Relaxed crystal structures

Sc2GaTe (P63/mmc), relaxed in r2SCAN:
{"group": "P6_3/mmc", "cell": {"a": 3.889, "c": 14.541}, "sites": [["Sc", "4f", "1/3", "2/3", 0.63], ["Ga", "2c", "1/3", "2/3", 0.25], ["Te", "2a", 0, 0, 0]]}
